Relaxed crystal structures

Al2Se3 (Cc), relaxed in r2SCAN:
{"group": "Cc", "cell": {"a": 6.727, "b": 11.834, "c": 6.686, "beta": 108.54}, "sites": [["Al", "4a", 0.1574, 0.4151, 0.3777], ["Al", "4a", 0.125, 0.7519, 0.375], ["Se", "4a", 0.0195, 0.0876, 0.0127], ["Se", "4a", 0.0031, 0.4211, -0.0048], ["Se", "4a", 0.0092, 0.7518, -0.009]]}

B2Se3 (Cc), relaxed in r2SCAN:
{"group": "Cc", "cell": {"a": 5.893, "b": 10.454, "c": 5.852, "beta": 108.1}, "sites": [["B", "4a", 0.1574, 0.4146, 0.3777], ["B", "4a", 0.1283, 0.7442, 0.3769], ["Se", "4a", 0.0135, 0.0974, 0.0024], ["Se", "4a", 0.016, 0.4232, -0.0006], ["Se", "4a", 0.0125, 0.7479, -0.0034]]}

Al2Se3 (Imm2), relaxed in r2SCAN:
{"group": "Imm2", "cell": {"a": 3.852, "b": 11.664, "c": 5.644}, "sites": [["Al", "4d", 0, 0.3403, 0], ["Se", "4d", 0, 0.1654, 0.2353], ["Se", "2b", 0, 0.5, 0.2435]]}

Al2Te3 (I-42d), relaxed in r2SCAN:
{"group": "I-42d", "cell": {"a": 11.797, "c": 20.077}, "sites": [["Al", "16e", 0.0804, 0.117, 0.0596], ["Te", "16e", -0.143, 0.101, 0.0733], ["Te", "8d", 0.2092, 0.25, 0.125]]}

Al2S3 (C2/m), relaxed in r2SCAN:
{"group": "C2/m", "cell": {"a": 15.358, "b": 3.607, "c": 6.984, "beta": 102.96}, "sites": [["Al", "4i", 0.0874, 0, 0.7995], ["Al", "4i", 0.3389, 0, 0.6828], ["S", "4i", 0.1734, 0, 0.1054], ["S", "4i", 0.1727, 0, 0.5651], ["S", "4i", 0.4998, 0, 0.2539]]}

Al2Se3 (Cmc21), relaxed in r2SCAN:
{"group": "Cmc2_1", "cell": {"a": 11.741, "b": 6.825, "c": 6.389}, "sites": [["Al", "8b", 0.1599, 0.1668, 0], ["Se", "8b", 0.1673, 0.1711, 0.3818], ["Se", "4a", 0, 0.3249, 0.8702]]}

Al2Se3 (P61), relaxed in r2SCAN:
{"group": "P6_1", "cell": {"a": 6.798, "c": 18.995}, "sites": [["Al", "6a", 0.0036, 0.3312, 0.127], ["Al", "6a", 0.6353, 0.6549, 0.1231], ["Se", "6a", 0.3361, 0.0108, 0.0029], ["Se", "6a", -0.0001, 0.3476, -0.0016], ["Se", "6a", 0.6678, 0.6823, -0.0047]]}

Al2Te3 (Cmc21), relaxed in r2SCAN:
{"group": "Cmc2_1", "cell": {"a": 12.716, "b": 7.402, "c": 6.979}, "sites": [["Al", "8b", 0.1611, 0.1644, 0], ["Te", "8b", 0.1618, 0.178, 0.3839], ["Te", "4a", 0, 0.3293, 0.8663]]}
